Relaxed point defects in Gd3Ga5O12 (Ia-3d)

Each is one defect in a periodic cell, named by the atoms that it adds and removes. Nearby atoms may have rearranged, and its site needn't be the most stable one. Unless it was free, the lattice is the bulk crystal's, which may come from another functional.

One interstitial Co atom (CoGa20Gd12O48, net moment 1 μB), relaxed in r2SCAN with the lattice free:
81
Lattice="6.2413 6.2314 -6.2013 6.24 6.2386 6.2074 6.2442 -6.2355 6.2002" pbc="T T T"
Ga 6.246 6.231 -6.183
O 7.493 3.775 -3.444
Ga 9.326 3.124 -3.075
Gd 7.812 6.253 -3.103
O 9.708 4.971 -2.449
O 5.838 5.475 -1.949
Gd 6.265 2.987 -1.597
O 3.778 3.471 -1.252
O 10.169 9.104 -1.28
O 8.679 2.753 -1.241
O 8.464 6.724 -0.878
O 11.842 4.353 -0.364
Ga 5.956 5.859 -0.114
Gd 3.144 1.538 0.001
Ga 9.361 1.566 0.006
Gd 9.351 4.702 -0.01
Ga 9.732 7.84 -0.047
O 5.537 1.784 0.343
O 6.882 4.183 0.284
O 11.828 10.629 0.389
Co 7.5 7.181 0.648
O 1.876 -0.344 0.665
O 8.104 0.369 0.664
O 10.748 6.532 0.71
O 10.025 2.779 1.237
Gd 12.489 3.107 1.541
Ga 6.223 3.01 1.551
Ga 12.497 9.359 1.55
O 12.904 5.53 1.847
O 5.861 -0.637 1.869
O 12.133 0.683 1.85
O 9.689 -1.263 2.412
O 3.476 1.273 2.455
O 8.987 4.97 2.477
O 5.007 3.793 2.701
O 11.241 8.664 2.731
O 7.5 2.416 2.751
Ga 10.894 -0.007 3.036
Ga 4.659 0.014 3.134
Gd 7.79 -0.004 3.099
Ga 9.375 3.109 3.094
Gd 10.951 6.193 3.094
Ga 14.075 6.211 3.091
Ga 9.364 9.333 3.094
Ga 7.858 6.247 3.228
O 7.495 -2.467 3.418
O 11.236 3.806 3.41
O 13.737 2.491 3.473
O 9.714 1.241 3.733
O 15.28 4.979 3.764
O 9.097 7.476 3.83
O 12.854 6.865 4.335
O 5.868 0.672 4.365
O 6.607 5.537 4.393
Ga 6.247 -3.136 4.63
Gd 6.284 3.16 4.638
Ga 12.464 3.162 4.659
O 8.702 3.472 4.948
O 8.1 -0.353 5.504
O 10.632 5.83 5.542
O 16.855 6.594 5.556
O 6.913 -4.394 5.819
O 11.601 2.078 5.856
O 13.187 4.399 5.864
Ga 9.272 -1.604 6.178
Ga 6.294 -0.03 6.2
Gd 9.354 1.584 6.207
Ga 9.346 4.678 6.199
Gd 15.592 4.681 6.213
Ga 12.488 6.218 6.201
O 6.912 1.879 6.544
O 10.513 -0.412 6.888
O 8.672 -2.802 7.441
O 15.083 2.7 7.415
O 9.948 3.507 7.495
Gd 12.294 3.253 7.767
O 12.852 0.978 8.433
O 9.016 1.253 8.65
Ga 9.381 -3.097 9.291
Gd 10.931 0.051 9.37
O 11.146 2.503 9.711
